Relaxed structures from a DFT study of these cases:
- bis(ethylbenzene)molybdenum adsorbed on a full inhibitor layer of ethanol (bound by EtOH → C2H5O* + ½ H2; 6.7 per nm²) on bare W(110)
- the reaction Mo(PhEt)2 → C16H19Mo* + H* (by C-H scission; Mo(PhEt)2 = bis(ethylbenzene)molybdenum) at a full inhibitor layer of ethanol (bound by EtOH → C2H5O* + ½ H2; 6.7 per nm²) on bare W(110)
- the reaction [C2H5O]* + Mo(PhEt)2 → [C2H5O]Mo(PhEt)* + PhEt (Mo(PhEt)2 = bis(ethylbenzene)molybdenum) at a full inhibitor layer of ethanol (bound by EtOH → C2H5O* + ½ H2; 6.7 per nm²) on bare W(110)
- bis(ethylbenzene)molybdenum adsorbed on a full inhibitor layer of ethanol (bound by EtOH → C2H5O* + ½ H2; 6.7 per nm²), less one molecule per cell, on bare W(110)
- the reaction Mo(PhEt)2 → C16H19Mo* + H* (by C-H scission; Mo(PhEt)2 = bis(ethylbenzene)molybdenum) at a full inhibitor layer of ethanol (bound by EtOH → C2H5O* + ½ H2; 6.7 per nm²), less one molecule per cell, on bare W(110)
- the reaction [C2H5O]* + Mo(PhEt)2 → [C2H5O]Mo(PhEt)* + PhEt (Mo(PhEt)2 = bis(ethylbenzene)molybdenum) at a full inhibitor layer of ethanol (bound by EtOH → C2H5O* + ½ H2; 6.7 per nm²), less one molecule per cell, on bare W(110)

They can include metastable forms and reference structures, such as a clean host or a free molecule. Learned potentials proposed many of the starting structures, and made any amorphous part.

A slab (C36H70MoO10W84), relaxed in r2SCAN+rVV10 with the first 42 atoms held:
201
Lattice="12.9382 0 0 -5.9863 11.47 0 0 0 32.5" pbc="T T F"
W 3.862 0.273 6
W 11.586 0.819 6
W 6.373 1.365 6
W 1.159 1.912 6
W 8.883 2.458 6
W 3.669 3.004 6
W -1.545 3.55 6
W 6.179 4.096 6
W 0.965 4.643 6
W 8.69 5.189 6
W 3.476 5.735 6
W -1.738 6.281 6
W 5.986 6.827 6
W 0.772 7.374 6
W 8.497 7.92 6
W 3.283 8.466 6
W -1.931 9.012 6
W 5.793 9.558 6
W 0.579 10.104 6
W -4.635 10.651 6
W 3.09 11.197 6
W 0 0 8.235
W 7.724 0.546 8.235
W 2.51 1.092 8.235
W 10.235 1.639 8.235
W 5.021 2.185 8.235
W -0.193 2.731 8.235
W 7.531 3.277 8.235
W 2.317 3.823 8.235
W 10.042 4.37 8.235
W 4.828 4.916 8.235
W -0.386 5.462 8.235
W 7.338 6.008 8.235
W 2.124 6.554 8.235
W -3.09 7.101 8.235
W 4.635 7.647 8.235
W -0.579 8.193 8.235
W 7.145 8.739 8.235
W 1.931 9.285 8.235
W -3.283 9.832 8.235
W 4.441 10.378 8.235
W -0.772 10.924 8.235
W 8.888 2.465 10.447
W 3.862 0.27 10.487
W 11.578 0.809 10.48
W 6.375 1.378 10.464
W 1.157 1.913 10.468
W 3.664 3.01 10.496
W -1.548 3.548 10.473
W 6.193 4.107 10.456
W 0.96 4.645 10.478
W 8.696 5.199 10.478
W 3.485 5.752 10.486
W -1.732 6.293 10.465
W 5.991 6.837 10.476
W 0.764 7.378 10.468
W 8.503 7.912 10.479
W 3.284 8.466 10.469
W -1.931 9.011 10.479
W 5.771 9.529 10.525
W 0.571 10.09 10.463
W -4.638 10.646 10.465
W 3.089 11.185 10.479
W 7.715 0.572 12.523
W 10.04 4.379 12.549
W 0.064 0.054 12.622
W 2.423 1.027 12.648
W 5.107 2.207 12.643
W -0.276 2.701 12.632
W 4.815 4.929 12.594
W 2.177 6.517 12.589
W -0.534 8.14 12.648
W 7.12 8.685 12.619
W -3.201 9.85 12.645
W 10.24 1.669 12.69
W 7.488 3.286 12.684
W 2.344 3.75 12.702
W -0.347 5.468 12.681
W 7.343 6.032 12.661
W -3.081 7.117 12.694
W 1.921 9.302 12.681
W 4.294 10.379 12.706
W -0.802 10.956 12.678
W 4.649 7.693 12.889
O 3.118 5.185 14.071
O 6.62 10.123 14.154
O 10.237 0.304 14.318
O 5.042 0.892 14.298
O 2.585 2.341 14.301
O -0.081 4.061 14.305
O 7.294 4.648 14.349
O -3.409 8.549 14.329
O 0.663 8.795 14.337
O 4.745 7.726 14.821
H 8.312 0.022 15.013
H 6.85 1.415 15.134
H -1.99 4.076 15.059
H 1.147 6.954 15.122
H 0.87 1.665 15.197
H 9.146 4.456 15.228
H -1.593 8.925 15.234
H -4.723 10.77 15.255
C 9.332 0.182 15.409
C -0.969 3.858 15.405
H 6.704 7.65 15.431
C 7.261 10.268 15.435
C 5.834 1.13 15.456
C 1.833 2.1 15.493
H 5.087 4.38 15.467
C 8.164 4.893 15.454
C 3.127 5.25 15.515
H 8.316 5.971 15.541
C 0.908 7.969 15.476
C -2.645 8.787 15.51
H 5.82 6.163 15.594
H 9.173 2.289 15.706
H -0.956 2.796 15.673
C 5.727 7.242 15.718
H 3.327 6.291 15.762
H 2.938 8.595 15.784
H 7.482 9.272 15.823
H 0.18 10.518 15.775
H 2.945 0.311 15.858
H 2.119 4.995 15.851
H -2.985 9.732 15.947
H 5.416 2 15.97
H 1.627 3.058 15.976
H -2.526 6.714 16.048
H -0.032 7.894 16.036
H 3.595 10.738 15.955
H 12.217 0.584 16.053
H 3.852 3.308 16.088
C 4.182 4.339 16.082
C 9.385 1.398 16.3
H -0.468 5.755 16.279
C 2.571 1.164 16.425
C 2.01 8.516 16.352
C 6.415 11.041 16.411
C -0.122 11.389 16.356
C -2.812 7.663 16.506
H 7.307 3.29 16.622
C -0.618 4.721 16.591
H 5.452 10.556 16.559
H 10.367 1.512 16.762
C 7.619 4.327 16.751
H -3.848 7.589 16.846
H 1.748 9.491 16.761
H -1.098 11.193 16.801
H 3.425 1.639 16.908
H 8.642 1.318 17.097
H 0.277 4.368 17.106
H 4.435 4.642 17.099
H 6.765 4.898 17.115
H 6.584 0.07 17.165
H 1.896 0.811 17.208
C 5.401 7.581 17.16
H 2.182 7.835 17.191
H -1.44 4.702 17.312
H 5.246 8.652 17.291
H -2.177 7.835 17.379
H 6.925 11.087 17.376
H 8.399 4.355 17.517
H 4.502 7.066 17.506
H 6.23 7.276 17.805
H 2.28 3.562 18.114
H 1.412 5.915 18.144
H 5.171 2.668 18.319
H -0.657 2.38 18.459
H 10.917 0.31 18.899
C 2.49 4.21 18.958
C 2.002 5.543 18.973
H 5.61 1.274 19.311
C 5.212 2.29 19.343
H 0.255 1.21 19.402
H 3.146 1.666 19.433
C -0.609 1.88 19.433
H -1.532 4.466 19.533
C 11.051 1.073 19.668
H 10.176 1.726 19.652
H 5.914 2.917 19.897
C 3.826 2.315 19.992
C 3.252 3.702 20.044
C 2.259 6.379 20.085
H 1.87 7.39 20.104
C -0.979 4.193 20.425
C -0.397 2.902 20.515
H 11.08 0.578 20.641
Mo 1.246 4.463 20.827
H 3.886 1.912 21.008
C 3.497 4.551 21.155
C 2.996 5.878 21.184
H -1.273 6.12 21.385
C -0.831 5.134 21.476
C 0.336 2.569 21.685
H 0.8 1.591 21.759
H 4.059 4.168 22.001
H 3.178 6.506 22.048
C -0.109 4.783 22.643
C 0.478 3.5 22.745
H 0.01 5.501 23.446
H 1.046 3.232 23.629

A slab (C36H70MoO10W84), relaxed in r2SCAN+rVV10 with the first 42 atoms held:
201
Lattice="12.9382 0 0 -5.9863 11.47 0 0 0 32.5" pbc="T T F"
W 3.862 0.273 6
W 11.586 0.819 6
W 6.373 1.365 6
W 1.159 1.912 6
W 8.883 2.458 6
W 3.669 3.004 6
W -1.545 3.55 6
W 6.179 4.096 6
W 0.965 4.643 6
W 8.69 5.189 6
W 3.476 5.735 6
W -1.738 6.281 6
W 5.986 6.827 6
W 0.772 7.374 6
W 8.497 7.92 6
W 3.283 8.466 6
W -1.931 9.012 6
W 5.793 9.558 6
W 0.579 10.104 6
W -4.635 10.651 6
W 3.09 11.197 6
W 0 0 8.235
W 7.724 0.546 8.235
W 2.51 1.092 8.235
W 10.235 1.639 8.235
W 5.021 2.185 8.235
W -0.193 2.731 8.235
W 7.531 3.277 8.235
W 2.317 3.823 8.235
W 10.042 4.37 8.235
W 4.828 4.916 8.235
W -0.386 5.462 8.235
W 7.338 6.008 8.235
W 2.124 6.554 8.235
W -3.09 7.101 8.235
W 4.635 7.647 8.235
W -0.579 8.193 8.235
W 7.145 8.739 8.235
W 1.931 9.285 8.235
W -3.283 9.832 8.235
W 4.441 10.378 8.235
W -0.772 10.924 8.235
W 8.889 2.465 10.447
W 3.862 0.269 10.487
W 11.578 0.809 10.481
W 6.375 1.378 10.463
W 1.157 1.914 10.469
W 3.664 3.01 10.496
W -1.548 3.548 10.473
W 6.193 4.107 10.456
W 0.961 4.645 10.479
W 8.696 5.199 10.478
W 3.485 5.752 10.487
W -1.731 6.293 10.465
W 5.991 6.837 10.476
W 0.764 7.378 10.469
W 8.503 7.911 10.479
W 3.284 8.467 10.47
W -1.931 9.011 10.48
W 5.771 9.528 10.525
W 0.571 10.09 10.464
W -4.637 10.646 10.465
W 3.09 11.184 10.479
W 7.715 0.571 12.523
W 10.041 4.379 12.549
W 0.063 0.055 12.62
W 2.422 1.025 12.648
W 5.107 2.207 12.641
W -0.277 2.702 12.634
W 4.815 4.93 12.594
W 2.177 6.517 12.591
W -0.535 8.141 12.649
W 7.12 8.684 12.617
W -3.203 9.848 12.646
W 10.239 1.669 12.69
W 7.488 3.286 12.683
W 2.344 3.75 12.702
W -0.345 5.467 12.682
W 7.343 6.031 12.661
W -3.081 7.117 12.694
W 1.921 9.302 12.682
W 4.295 10.379 12.71
W -0.803 10.955 12.677
W 4.649 7.691 12.89
O 3.122 5.183 14.071
O 6.602 10.125 14.146
O 10.229 0.308 14.32
O 5.039 0.893 14.295
O 2.584 2.338 14.301
O -0.081 4.061 14.307
O 7.293 4.646 14.348
O -3.413 8.546 14.331
O 0.662 8.792 14.338
O 4.749 7.727 14.822
H 8.298 0.04 15.001
H 6.841 1.426 15.136
H -1.987 4.107 15.07
H 1.141 6.948 15.12
H 0.866 1.669 15.197
H 9.143 4.437 15.224
H -1.603 8.937 15.24
H -4.74 10.753 15.256
C 9.317 0.187 15.405
C -0.97 3.864 15.409
H 6.71 7.621 15.421
C 7.237 10.263 15.432
C 5.827 1.132 15.455
C 1.834 2.097 15.492
H 5.081 4.362 15.464
C 8.166 4.886 15.451
C 3.129 5.25 15.515
H 8.329 5.963 15.535
C 0.901 7.963 15.475
C -2.653 8.782 15.515
H 5.803 6.151 15.597
H 9.179 2.294 15.715
H -0.976 2.799 15.666
C 5.728 7.231 15.716
H 2.932 0.298 15.847
H 3.33 6.291 15.76
H 2.931 8.584 15.797
H 7.443 9.264 15.82
H 0.186 10.52 15.759
H 2.12 4.997 15.851
H 3.567 10.737 15.944
H 12.214 0.592 16.046
H 5.401 1.996 15.973
H 1.634 3.054 15.98
H -2.506 6.704 16.031
H -0.042 7.887 16.03
H -3.007 9.716 15.962
H 3.844 3.311 16.117
C 4.182 4.339 16.087
C 9.377 1.396 16.304
H -0.439 5.743 16.307
C -0.123 11.386 16.347
C 2.567 1.152 16.418
C 1.999 8.504 16.359
C 6.397 11.047 16.404
C -2.804 7.645 16.499
H 7.294 3.294 16.621
C -0.596 4.706 16.605
H 5.429 10.574 16.552
C 7.618 4.327 16.749
H 10.356 1.496 16.774
H -3.839 7.554 16.839
H 1.738 9.477 16.772
H -1.099 11.18 16.788
H 3.427 1.618 16.899
H 8.627 1.32 17.095
H 0.302 4.336 17.101
H 4.447 4.658 17.097
H 6.772 4.907 17.117
H 6.58 0.065 17.159
H 1.892 0.802 17.203
C 5.413 7.582 17.157
H 2.166 7.819 17.196
H -1.409 4.683 17.336
H 5.284 8.657 17.286
H -2.171 7.816 17.374
H 6.907 11.086 17.37
H 8.401 4.345 17.513
H 4.503 7.089 17.506
H 6.236 7.259 17.802
H 2.326 3.525 18.128
H 1.435 5.868 18.176
H 5.236 2.658 18.292
H -0.682 2.42 18.481
H 10.922 0.329 18.897
C 2.54 4.172 18.972
C 2.04 5.5 18.996
H 0.273 1.225 19.345
H 5.724 1.289 19.297
C 5.298 2.294 19.32
H 3.244 1.633 19.43
C -0.593 1.888 19.434
H -1.489 4.478 19.642
C 11.082 1.062 19.689
H 10.202 1.707 19.737
H 5.989 2.946 19.858
C 3.919 2.291 19.983
C 3.325 3.67 20.045
C 2.303 6.336 20.107
H 1.901 7.342 20.134
C -0.342 2.873 20.542
C -0.913 4.172 20.51
H 11.156 0.528 20.639
Mo 1.324 4.41 20.861
H 3.996 1.888 20.997
C 3.579 4.52 21.154
C 3.065 5.842 21.193
H -1.159 6.069 21.539
C -0.727 5.076 21.586
H 0.873 1.511 21.71
C 0.419 2.496 21.68
H 4.159 4.141 21.989
H 3.254 6.471 22.055
C 0.024 4.682 22.72
C 0.601 3.391 22.765
H 0.176 5.374 23.539
H 1.192 3.09 23.622

A slab (C36H70MoO10W84), relaxed in r2SCAN+rVV10 with the first 42 atoms held:
201
Lattice="12.9382 0 0 -5.9863 11.47 0 0 0 32.5" pbc="T T F"
W 3.862 0.273 6
W 11.586 0.819 6
W 6.373 1.365 6
W 1.159 1.912 6
W 8.883 2.458 6
W 3.669 3.004 6
W -1.545 3.55 6
W 6.179 4.096 6
W 0.965 4.643 6
W 8.69 5.189 6
W 3.476 5.735 6
W -1.738 6.281 6
W 5.986 6.827 6
W 0.772 7.374 6
W 8.497 7.92 6
W 3.283 8.466 6
W -1.931 9.012 6
W 5.793 9.558 6
W 0.579 10.104 6
W -4.635 10.651 6
W 3.09 11.197 6
W 0 0 8.235
W 7.724 0.546 8.235
W 2.51 1.092 8.235
W 10.235 1.639 8.235
W 5.021 2.185 8.235
W -0.193 2.731 8.235
W 7.531 3.277 8.235
W 2.317 3.823 8.235
W 10.042 4.37 8.235
W 4.828 4.916 8.235
W -0.386 5.462 8.235
W 7.338 6.008 8.235
W 2.124 6.554 8.235
W -3.09 7.101 8.235
W 4.635 7.647 8.235
W -0.579 8.193 8.235
W 7.145 8.739 8.235
W 1.931 9.285 8.235
W -3.283 9.832 8.235
W 4.441 10.378 8.235
W -0.772 10.924 8.235
W 8.879 2.464 10.448
W -4.631 10.667 10.444
W 3.874 0.276 10.471
W 11.571 0.806 10.485
W 6.381 1.395 10.477
W 1.172 1.928 10.48
W 3.677 3.001 10.48
W -1.551 3.536 10.47
W 6.188 4.119 10.47
W 0.959 4.645 10.491
W 8.666 5.168 10.484
W 3.47 5.737 10.472
W -1.738 6.298 10.472
W 5.984 6.843 10.459
W 0.77 7.367 10.467
W 8.497 7.902 10.478
W 3.284 8.463 10.487
W -1.926 9.013 10.483
W 5.784 9.554 10.523
W 0.576 10.075 10.469
W 3.099 11.194 10.469
W 7.75 0.561 12.506
W 10.003 4.34 12.535
W 0.082 0.068 12.62
W 2.448 1.053 12.649
W 5.107 2.205 12.648
W -0.296 2.718 12.648
W 4.904 4.92 12.552
W -3.084 7.055 12.624
W 7.172 8.776 12.603
W 1.851 9.317 12.639
W -3.204 9.865 12.596
W 10.261 1.607 12.703
W 2.411 3.832 12.735
W -0.397 5.46 12.66
W 2.16 6.478 12.656
W 4.531 7.657 12.693
W -0.554 8.127 12.729
W -0.799 11.036 12.658
W 7.361 6.066 12.822
W 4.317 10.386 12.817
W 7.549 3.282 12.925
H 6.252 7.441 13.629
O -2.361 8.453 14.079
O 6.934 10.213 14.229
O 2.585 2.389 14.261
O -0.281 4.089 14.301
O 5.014 0.737 14.372
O 2.293 5.194 14.394
O 0.658 8.889 14.366
O 4.249 8.894 14.404
O 10.345 0.295 14.45
O 7.542 3.307 14.854
C 7.954 6.373 15.007
H -4.176 10.731 15.008
H -2.128 4.521 15.086
H 8.303 7.407 15.115
H 0.602 11.132 15.136
H 8.854 5.773 15.154
H 3.977 6.096 15.174
H 8.533 0.79 15.275
H 0.927 1.776 15.301
H 11.354 2.851 15.298
C -1.254 3.894 15.332
H 3.936 4.341 15.309
H 2.281 8.011 15.274
C 6.011 0.559 15.389
H 6.666 1.425 15.352
C 3.316 5.246 15.394
C -5.128 10.286 15.353
C 9.375 0.129 15.492
C 1.803 2.412 15.459
H 0.773 7.127 15.451
C 1.208 8.127 15.458
H 5.927 8.407 15.471
C -2.205 8.578 15.514
H 3.001 10.578 15.456
H 9.31 2.573 15.571
H 1.447 3.428 15.581
H -1.08 6.764 15.572
C 5.008 8.976 15.613
H -1.424 9.327 15.646
H 8.009 9.26 15.671
H 5.284 10.012 15.734
C 8.488 3.217 15.888
H -3.131 8.969 15.928
H 8.925 4.207 16.048
H 6.093 6.626 16.14
H -0.246 0.481 16.167
C 7.047 6.106 16.235
H -2.719 6.608 16.202
C -1.854 7.263 16.153
H 6.808 5.045 16.292
H 2.963 0.944 16.5
C -5.677 11.083 16.521
C 2.619 1.966 16.636
C -0.739 4.234 16.718
H -0.176 5.166 16.716
H 3.938 7.464 16.738
C 5.437 0.397 16.783
H 3.494 2.607 16.757
C 2.757 5.356 16.798
C 4.274 8.491 16.84
C 0.986 8.822 16.784
H 1.484 9.792 16.804
H -1.354 11.13 16.801
C 9.938 0.418 16.871
H 10.39 1.411 16.927
H 2.141 6.245 16.922
H -0.066 8.986 16.996
H 7.51 1.718 17.118
H -0.101 3.444 17.117
H 2.162 4.49 17.079
H 3.419 9.12 17.071
H -4.851 11.42 17.146
H 5.064 1.336 17.185
C 7.862 2.74 17.186
H -1.502 7.419 17.174
H 6.6 10.498 17.157
H 4.701 11.162 17.165
H 6.956 8.586 17.335
H -1.59 4.355 17.396
H 6.221 0.039 17.453
H 7.017 3.372 17.459
H 3.594 5.422 17.496
C 7.754 6.591 17.485
H 9.134 0.37 17.607
H 2.024 2.024 17.552
H 1.399 8.217 17.595
H 4.952 8.522 17.698
C 7.652 7.957 17.865
H 8.592 2.777 17.998
H 8.74 4.739 18.02
C 8.648 5.788 18.242
H 5.083 4.16 18.446
C 8.428 8.515 18.911
H 4.238 6.5 19.155
H -4.625 9.562 19.171
C 9.423 6.325 19.302
C 5.197 3.954 19.516
H 3.624 2.456 19.559
H 5.994 3.211 19.606
C -3.616 7.695 19.636
Mo 7.239 6.763 19.751
H 3.069 4.093 19.931
H -2.852 5.676 19.864
C 4.988 6.45 19.936
C 3.889 3.385 20.068
C 5.614 5.211 20.228
H 4.852 8.57 20.401
H -3.036 8.105 20.455
C 5.337 7.631 20.64
H 3.976 3.178 21.137
C 6.605 5.173 21.245
H 7.098 4.234 21.473
C 6.313 7.574 21.665
C 6.95 6.347 21.964
H 6.596 8.475 22.196
H 7.715 6.306 22.73

A slab (C36H70MoO10W84), relaxed in r2SCAN+rVV10 with the first 42 atoms held:
201
Lattice="12.9382 0 0 -5.9863 11.47 0 0 0 32.5" pbc="T T F"
W 3.862 0.273 6
W 11.586 0.819 6
W 6.373 1.365 6
W 1.159 1.912 6
W 8.883 2.458 6
W 3.669 3.004 6
W -1.545 3.55 6
W 6.179 4.096 6
W 0.965 4.643 6
W 8.69 5.189 6
W 3.476 5.735 6
W -1.738 6.281 6
W 5.986 6.827 6
W 0.772 7.374 6
W 8.497 7.92 6
W 3.283 8.466 6
W -1.931 9.012 6
W 5.793 9.558 6
W 0.579 10.104 6
W -4.635 10.651 6
W 3.09 11.197 6
W 0 0 8.235
W 7.724 0.546 8.235
W 2.51 1.092 8.235
W 10.235 1.639 8.235
W 5.021 2.185 8.235
W -0.193 2.731 8.235
W 7.531 3.277 8.235
W 2.317 3.823 8.235
W 10.042 4.37 8.235
W 4.828 4.916 8.235
W -0.386 5.462 8.235
W 7.338 6.008 8.235
W 2.124 6.554 8.235
W -3.09 7.101 8.235
W 4.635 7.647 8.235
W -0.579 8.193 8.235
W 7.145 8.739 8.235
W 1.931 9.285 8.235
W -3.283 9.832 8.235
W 4.441 10.378 8.235
W -0.772 10.924 8.235
W 8.886 2.464 10.439
W 6.185 4.116 10.44
W 3.874 0.274 10.479
W 11.57 0.801 10.484
W 6.385 1.39 10.461
W 1.172 1.924 10.487
W 3.668 3.003 10.465
W -1.547 3.534 10.466
W 0.959 4.644 10.491
W 8.674 5.171 10.469
W 3.465 5.742 10.466
W -1.736 6.301 10.48
W 6 6.854 10.476
W 0.771 7.371 10.467
W 8.5 7.913 10.49
W 3.285 8.467 10.489
W -1.924 9.014 10.491
W 5.787 9.554 10.544
W 0.576 10.076 10.47
W -4.634 10.65 10.464
W 3.099 11.193 10.47
W 7.743 0.565 12.506
W 10.002 4.338 12.528
W 4.874 4.921 12.537
W 0.081 0.061 12.627
W 5.098 2.256 12.591
W -0.297 2.709 12.641
W 2.142 6.483 12.65
W -3.096 7.051 12.641
W -3.166 9.87 12.62
W 2.444 1.05 12.664
W 10.262 1.61 12.705
W -0.388 5.452 12.658
W 7.334 6.074 12.717
W 4.561 7.688 12.689
W -0.554 8.134 12.734
W 7.226 8.759 12.711
W 1.836 9.311 12.651
W -0.768 11.041 12.662
W 7.54 3.29 12.839
W 2.426 3.848 12.756
W 4.307 10.378 12.808
H 5.538 6.256 13.7
O -2.333 8.432 14.083
O 4.909 0.948 14.248
O 2.551 2.404 14.277
O -0.247 4.058 14.298
O 6.953 10.286 14.286
O 2.313 5.199 14.41
O 0.673 8.854 14.403
O 4.23 8.914 14.408
O 10.265 0.317 14.452
C 7.818 6.995 14.748
O 7.505 3.485 14.767
H 7.725 8.101 14.828
H 8.891 6.848 14.924
H 6.687 1.41 15.138
H -2.1 4.455 15.065
H -4.281 11.114 15.086
H 8.398 0.819 15.159
H 3.955 6.131 15.237
H 11.393 2.792 15.276
C -1.224 3.839 15.32
H 3.971 4.376 15.328
H 2.326 8.015 15.286
C 9.23 0.159 15.434
C 5.656 1.207 15.429
H 0.93 1.811 15.374
C 3.321 5.259 15.426
H 0.881 7.024 15.355
C -5.177 10.573 15.433
H 2.855 10.607 15.389
C 1.821 2.429 15.501
H 9.245 2.677 15.489
C 1.246 8.049 15.452
C -2.279 8.452 15.528
H 5.908 8.535 15.507
H 1.482 3.448 15.639
H -0.932 6.793 15.566
C 4.959 9.05 15.628
H 5.18 10.102 15.742
C 8.471 3.395 15.775
H 8.978 4.369 15.849
H -1.597 9.26 15.785
H -0.004 10.633 15.81
H 5.273 2.129 15.875
H -3.271 8.703 15.899
H -4.836 9.625 15.85
H 7.11 5.333 15.963
H -2.585 6.361 15.962
C 7.12 6.418 16.024
H 6.07 6.715 16.034
H 12.377 0.646 16.062
C -1.827 7.132 16.083
C 5.602 0.027 16.353
H 2.975 0.935 16.548
C -5.906 11.355 16.507
C 2.656 1.97 16.67
C -0.733 4.172 16.717
H -0.172 5.105 16.73
H -1.396 11.282 16.698
C 9.698 0.469 16.844
H 3.542 2.593 16.792
C 2.755 5.334 16.829
H 3.959 7.491 16.756
C 4.236 8.538 16.849
C 0.959 8.603 16.835
H 10.175 1.448 16.91
H 2.126 6.21 16.964
H -0.104 8.709 17.029
H 1.421 9.579 16.978
H 7.356 2.065 17.067
C 7.833 3.041 17.106
H -0.102 3.38 17.123
H 2.176 4.458 17.106
H 3.344 9.119 17.064
H 6.412 10.722 17.138
H 6.232 0.185 17.233
H 0.808 0.364 17.161
H -1.626 7.225 17.151
H 4.413 11.196 17.213
C 7.8 6.885 17.3
H 6.879 8.838 17.292
H 7.077 3.779 17.374
H -1.596 4.285 17.38
H 8.836 0.466 17.515
H 3.591 5.408 17.527
H 2.072 2.048 17.591
H 1.368 7.932 17.593
H 8.884 5.059 17.718
H 4.901 8.614 17.714
C 7.608 8.212 17.775
H 8.579 3.014 17.904
C 8.724 6.081 18.017
H 5.131 4.166 18.391
C 8.364 8.746 18.851
H 4.27 6.498 19.085
C 9.468 6.586 19.114
H -4.744 9.767 19.176
H 6.133 3.269 19.515
C 5.312 3.987 19.456
C -3.635 7.931 19.524
H 3.783 2.451 19.615
H -2.775 5.939 19.638
Mo 7.278 6.903 19.589
C 5.047 6.482 19.839
H 3.21 4.081 19.993
C 4.054 3.395 20.093
C 5.726 5.269 20.121
H 4.84 8.597 20.3
H -3.077 8.321 20.367
C 5.366 7.678 20.532
C 6.757 5.279 21.096
H 4.208 3.21 21.158
H 7.302 4.364 21.304
C 6.372 7.665 21.527
C 7.078 6.47 21.801
H 6.636 8.581 22.044
H 7.876 6.468 22.534

A slab (C20H50O10W84), relaxed in r2SCAN+rVV10 with the first 42 atoms held:
164
Lattice="12.9382 0 0 -5.9863 11.47 0 0 0 25" pbc="T T F"
W 3.862 0.273 6
W 11.586 0.819 6
W 6.373 1.365 6
W 1.159 1.912 6
W 8.883 2.458 6
W 3.669 3.004 6
W -1.545 3.55 6
W 6.179 4.096 6
W 0.965 4.643 6
W 8.69 5.189 6
W 3.476 5.735 6
W -1.738 6.281 6
W 5.986 6.827 6
W 0.772 7.374 6
W 8.497 7.92 6
W 3.283 8.466 6
W -1.931 9.012 6
W 5.793 9.558 6
W 0.579 10.104 6
W -4.635 10.651 6
W 3.09 11.197 6
W 0 0 8.235
W 7.724 0.546 8.235
W 2.51 1.092 8.235
W 10.235 1.639 8.235
W 5.021 2.185 8.235
W -0.193 2.731 8.235
W 7.531 3.277 8.235
W 2.317 3.823 8.235
W 10.042 4.37 8.235
W 4.828 4.916 8.235
W -0.386 5.462 8.235
W 7.338 6.008 8.235
W 2.124 6.554 8.235
W -3.09 7.101 8.235
W 4.635 7.647 8.235
W -0.579 8.193 8.235
W 7.145 8.739 8.235
W 1.931 9.285 8.235
W -3.283 9.832 8.235
W 4.441 10.378 8.235
W -0.772 10.924 8.235
W 6.377 1.363 10.449
W 8.887 2.453 10.436
W 3.868 0.272 10.477
W 11.567 0.8 10.488
W 1.165 1.924 10.49
W 3.667 3.004 10.46
W -1.549 3.539 10.469
W 6.176 4.106 10.455
W 0.964 4.642 10.504
W 8.685 5.189 10.461
W 3.471 5.734 10.488
W -1.734 6.3 10.471
W 5.999 6.842 10.477
W 0.775 7.366 10.473
W 8.504 7.925 10.468
W 3.291 8.46 10.496
W -1.922 9.018 10.494
W 5.786 9.552 10.528
W 0.577 10.07 10.481
W -4.636 10.663 10.464
W 3.096 11.184 10.473
W 7.724 0.562 12.523
W 0.065 0.054 12.642
W 5.067 2.193 12.594
W -0.32 2.701 12.641
W 7.501 3.255 12.627
W 9.995 4.362 12.55
W 4.89 4.874 12.6
W -3.118 7.046 12.642
W -3.193 9.868 12.612
W 2.437 1.045 12.671
W 10.24 1.63 12.707
W -0.407 5.471 12.661
W 7.385 6.11 12.657
W 2.161 6.491 12.662
W 4.577 7.666 12.699
W -0.56 8.123 12.742
W 7.155 8.729 12.655
W 1.834 9.301 12.668
W -0.772 11.037 12.682
W 2.44 3.82 12.762
W 4.29 10.379 12.815
O 6.798 4.718 14.142
O -2.379 8.415 14.088
O 4.943 0.968 14.301
O 2.494 2.38 14.304
O -0.317 4.089 14.28
O 6.955 10.179 14.261
O 10.235 0.34 14.425
O 2.249 5.178 14.407
O 0.627 8.866 14.412
O 4.256 8.872 14.419
H 8.227 0.311 14.939
H 10.669 4.097 14.968
H 6.703 1.639 15.129
H -4.238 10.829 15.116
H 3.932 6.05 15.201
H 0.884 1.659 15.346
C -1.242 3.901 15.343
H 3.862 4.293 15.33
H 2.173 7.826 15.29
C 9.223 0.301 15.424
C 3.258 5.208 15.417
H 0.598 7.049 15.404
C -5.156 10.301 15.425
C 5.697 1.322 15.451
C 1.733 2.33 15.508
C 7.265 4.648 15.502
H 8.347 4.819 15.468
C 1.108 8.014 15.47
C -2.345 8.329 15.529
H 5.963 8.485 15.489
H -1.223 2.843 15.628
C 4.999 8.98 15.633
H 1.33 3.326 15.679
H -3.025 6.309 15.709
H 8.612 7.483 15.718
H 8.064 9.294 15.736
H 9.27 2.402 15.833
H -1.328 8.059 15.798
H 5.187 10.035 15.787
H 0.179 10.768 15.817
H 5.214 2.192 15.909
H 7.095 3.626 15.851
H -2.546 9.332 15.918
H 6.59 6.634 15.955
H 3.297 10.813 15.95
C -3.309 7.301 16.062
H 12.476 0.37 16.223
H -0.895 5.834 16.22
C 5.779 0.146 16.382
C 9.355 1.461 16.381
C 6.579 5.641 16.405
H 2.98 0.873 16.484
C -0.938 4.788 16.527
H 5.545 5.359 16.59
C 7.12 11.027 16.588
C 2.584 1.872 16.667
H 4.071 7.351 16.717
H 3.423 2.548 16.83
C 2.694 5.312 16.822
C 4.312 8.401 16.846
C 0.926 8.631 16.845
H -1.188 11.346 16.778
H 10.319 1.435 16.895
H 2.042 6.175 16.928
H 1.487 9.559 16.941
H 0.015 4.528 16.987
H 8.565 1.421 17.135
H 2.133 4.424 17.1
H -0.116 8.853 17.071
H 3.403 8.939 17.103
H 6.447 0.346 17.224
H -3.288 7.309 17.156
H 6.509 10.367 17.201
H -5.046 11.445 17.232
H -1.725 4.681 17.279
H 7.1 5.686 17.366
H 3.513 5.415 17.54
H 1.988 1.855 17.584
H 1.292 7.938 17.606
H 4.998 8.479 17.695
